Relaxed point defects in CuGaAl2S5 (C2)

Each is one defect in a periodic cell, named by the atoms that it adds and removes. Nearby atoms may have rearranged, and its site needn't be the most stable one. Unless it was free, the lattice is the bulk crystal's, which may come from another functional.

Al in place of one S atom (Al13Cu6Ga6S29, charge -2, atomic moments summing to 0.4 μB), loosely relaxed in r2SCAN:
54
Lattice="5.8897 -7.9252 0.0007 5.8897 7.9252 0.0007 -0.1008 0 11.6825" pbc="T T T"
S 7.706 -1.206 0.625
S 7.689 4.162 0.598
S 1.614 1.361 0.68
Ga 9.685 -2.689 1.055
Ga 3.497 0.206 1.179
Ga 9.486 2.816 1.193
S 5.313 1.402 1.738
S 5.367 -3.899 1.781
S 5.338 6.76 1.843
Al 6.995 0.044 2.368
Al 6.994 5.433 2.421
Al 7.04 -5.238 2.482
S 8.792 1.447 2.942
S 8.766 -3.829 3.037
S 2.958 -1.199 2.959
Cu 4.672 2.701 3.526
Cu 4.732 -2.602 3.55
Cu 10.593 0.088 3.613
S 6.458 -1.207 4.118
S 6.468 4.04 4.053
S 6.453 -6.483 4.22
Al 8.184 -2.47 4.803
Al 2.328 0.199 4.773
Al 8.202 2.836 4.764
S 4.11 -3.895 5.329
S 4.123 1.387 5.307
S 9.95 -1.217 5.354
S 1.65 -1.298 6.276
S 7.533 1.41 6.343
S 7.555 -3.876 6.415
Al 3.448 -2.455 6.905
Al 3.479 2.83 6.903
Al 9.29 0.175 6.961
S 5.238 4.135 7.338
S 5.162 -6.521 7.58
S 5.204 -1.261 7.594
Cu 1.083 0.053 8.016
Cu 6.873 2.736 8.076
Cu 6.958 -2.628 8.224
S 2.818 1.423 8.623
S 2.831 -3.844 8.721
S 8.767 -1.234 8.756
Al 4.59 0.125 9.207
Al 4.657 -5.209 9.282
Al 4.792 5.229 9.266
S 6.379 6.774 9.835
S 6.295 1.427 9.896
S 6.298 -3.925 9.99
Ga 2.197 -2.411 10.454
Ga 8.034 0.103 10.501
Ga 2.332 2.909 10.608
S 4.018 -1.144 11.068
S 9.845 1.453 11.079
Al 4.55 3.641 11.138

Al in place of one Cu atom (Al13Cu5Ga6S30, charge +2), loosely relaxed in r2SCAN:
54
Lattice="5.8897 -7.9252 0.0007 5.8897 7.9252 0.0007 -0.1008 0 11.6825" pbc="T T T"
S 7.644 -1.222 0.603
S 1.757 1.416 0.616
S 7.646 4.068 0.591
Ga 9.475 -2.481 1.208
Ga 3.612 0.171 1.224
Ga 9.488 2.792 1.216
S 5.344 -3.85 1.717
S 5.361 1.438 1.724
S 5.355 6.708 1.687
Al 6.986 -5.195 2.419
Al 6.999 0.073 2.412
Al 6.988 5.359 2.408
S 8.818 -3.863 2.946
S 2.929 -1.221 2.959
S 8.819 1.426 2.954
Cu 4.747 -2.603 3.542
Cu 10.612 0.019 3.519
Cu 4.727 2.679 3.543
S 6.446 -6.509 4.118
S 6.466 -1.211 4.124
S 6.463 4.075 4.123
Al 8.209 -2.453 4.747
Al 2.347 0.245 4.693
Al 8.211 2.836 4.758
S 4.118 -3.886 5.327
S 10.035 -1.281 5.31
S 4.15 1.368 5.326
S 7.541 -3.895 6.331
S 1.672 -1.22 6.381
S 7.572 1.404 6.36
Al 3.467 2.868 6.813
Al 3.517 -2.499 6.937
Al 9.296 0.119 6.852
S 5.228 -6.546 7.58
S 5.221 -1.223 7.56
S 5.21 4.03 7.577
Cu 6.963 -2.613 8.119
Al 1.048 0.026 8.12
Cu 6.95 2.645 8.151
S 2.859 -3.887 8.732
S 8.734 -1.205 8.726
S 2.829 1.402 8.736
Al 4.585 5.308 9.248
Al 4.666 -5.206 9.345
Al 4.72 0.026 9.297
S 6.33 -3.859 9.937
S 6.354 6.676 9.896
S 6.314 1.422 9.97
Ga 2.279 -2.538 10.526
Ga 8.062 0.146 10.516
Ga 2.162 2.817 10.568
S 4.034 -1.21 11.105
S 9.904 1.413 11.096
S 4.019 4.064 11.085

Al in place of one Cu atom (Al13Cu5Ga6S30, charge +1, atomic moments summing to 0.7 μB), loosely relaxed in r2SCAN:
54
Lattice="5.8897 -7.9252 0.0007 5.8897 7.9252 0.0007 -0.1008 0 11.6825" pbc="T T T"
S 7.677 -1.201 0.609
S 1.812 1.406 0.606
S 7.634 3.922 0.728
Ga 9.507 -2.477 1.192
Ga 3.689 0.155 1.189
Ga 9.495 2.752 1.25
S 5.375 -3.894 1.708
S 5.41 6.665 1.706
S 5.394 1.451 1.776
Al 7.027 -5.218 2.403
Al 7.033 0.076 2.431
Al 7.032 5.289 2.44
S 8.843 -3.861 2.941
S 2.96 -1.227 2.943
S 8.867 1.377 3.011
Cu 4.77 -2.618 3.507
Cu 10.66 -0.032 3.537
Cu 4.758 2.708 3.576
S 6.482 -6.529 4.103
S 6.481 -1.232 4.122
S 6.473 4.096 4.213
Al 2.377 0.216 4.682
Al 8.223 -2.466 4.75
Al 8.222 2.827 4.771
S 4.117 -3.867 5.306
S 10.035 -1.289 5.345
S 4.154 1.371 5.33
S 7.536 -3.907 6.325
S 7.536 1.398 6.344
S 1.676 -1.218 6.366
Al 3.456 2.849 6.833
Al 9.272 0.143 6.856
Al 3.5 -2.53 6.964
S 5.193 -6.472 7.488
S 5.183 -1.203 7.548
S 5.183 4.025 7.59
Cu 6.898 -2.622 8.098
Al 0.964 0.051 8.064
Cu 6.961 2.666 8.139
S 2.863 -3.889 8.718
S 8.634 -1.182 8.691
S 2.804 1.385 8.725
Al 4.528 5.388 9.193
Al 4.626 -5.195 9.306
Al 4.723 0.017 9.328
S 6.138 6.84 9.809
S 6.32 -3.884 9.921
S 6.301 1.461 9.954
Ga 8.043 0.181 10.506
Ga 2.17 2.813 10.547
Ga 2.173 -2.466 10.625
S 4.011 4.101 11.04
S 4.188 -1.206 11.144
S 9.899 1.418 11.083

One Cu vacancy (Al24Cu11Ga12S60, charge -1), relaxed in r2SCAN:
107
Lattice="-11.7794 5.2835 -0.0013 5.7888 -2.6417 11.6832 5.8897 13.2087 0.0007" pbc="T T T"
S -4.109 4.086 0.6
S -10.005 6.722 0.604
S 1.778 6.727 0.607
S -4.118 9.361 0.604
S 1.782 12.011 0.602
S -4.112 14.649 0.61
Ga -2.294 2.78 1.171
Ga -8.185 5.421 1.192
Ga -2.292 8.067 1.181
Ga -8.184 10.708 1.193
Ga 3.601 10.727 1.194
Ga -2.285 13.359 1.182
S -0.539 4.041 1.736
S -6.431 6.692 1.732
S -0.538 9.33 1.735
S -6.428 11.972 1.732
S 5.357 11.983 1.741
S -0.535 14.62 1.742
Al 1.122 2.706 2.421
Al -4.767 5.356 2.406
Al 1.131 8.005 2.419
Al -4.758 10.646 2.413
Al 1.129 13.283 2.411
Al -4.759 15.933 2.422
S -2.953 1.438 2.948
S -2.954 6.718 2.948
S -8.844 4.08 2.959
S 2.935 4.074 2.955
S 2.938 9.368 2.959
S -2.953 12.008 2.951
Cu -1.166 5.317 3.539
Cu -7.052 7.963 3.541
Cu 4.725 7.961 3.54
Cu -1.168 10.603 3.539
Cu 4.73 13.256 3.552
Cu -1.169 15.887 3.551
S 0.596 1.409 4.117
S -5.303 4.056 4.105
S 0.585 6.693 4.105
S -5.304 9.342 4.104
S 6.472 9.338 4.109
S 0.58 11.979 4.105
Al 2.334 0.175 4.833
Al -3.558 2.833 4.785
Al 2.335 5.475 4.789
Al -3.557 8.121 4.778
Al 2.338 10.781 4.793
Al -3.552 13.417 4.785
S -1.766 4.04 5.331
S -7.653 6.694 5.33
S 4.122 6.686 5.333
S -1.765 9.322 5.333
S 4.123 11.98 5.346
S -1.757 14.601 5.342
S -4.225 6.683 6.349
S 1.663 9.323 6.347
S -4.225 11.964 6.345
S 1.659 14.598 6.344
S 1.672 4.036 6.357
S 7.567 12.006 6.398
Al 3.457 2.815 6.935
Al -2.439 5.47 6.909
Al 3.455 8.123 6.911
Al -2.435 10.764 6.904
Al 3.485 13.443 6.928
Al -2.456 16.082 6.877
S -0.66 1.362 7.63
S -6.572 4.051 7.584
S 5.21 4.065 7.569
S -0.687 6.688 7.579
S 5.202 9.332 7.583
S -0.686 11.973 7.587
Cu -4.828 2.675 8.132
Cu 1.058 5.304 8.149
Cu -4.839 7.957 8.14
Cu 6.956 7.964 8.139
Cu 1.063 10.597 8.144
S 2.838 1.425 8.712
S -3.04 4.077 8.735
S 2.851 6.714 8.736
S -3.04 9.357 8.731
S 8.744 9.368 8.725
S 2.852 11.991 8.73
Al -1.217 2.698 9.237
Al 4.632 0.095 9.253
Al 4.669 5.356 9.271
Al -1.23 7.995 9.27
Al 4.696 10.664 9.276
Al -1.234 13.302 9.265
S 6.321 11.99 9.923
S 6.314 1.412 9.952
S 0.43 4.046 9.963
S 6.325 6.702 9.954
S 0.429 9.333 9.954
S 0.442 14.618 9.952
Ga 2.191 2.764 10.447
Ga -3.713 5.432 10.486
Ga 8.08 5.441 10.491
Ga 2.192 8.079 10.492
Ga 8.033 10.742 10.467
Ga 2.2 13.351 10.483
S 4.006 -1.21 11.063
S -1.88 1.444 11.073
S 4.005 4.075 11.068
S -1.879 6.717 11.076
S 4.014 9.361 11.073
S -1.875 12.012 11.076
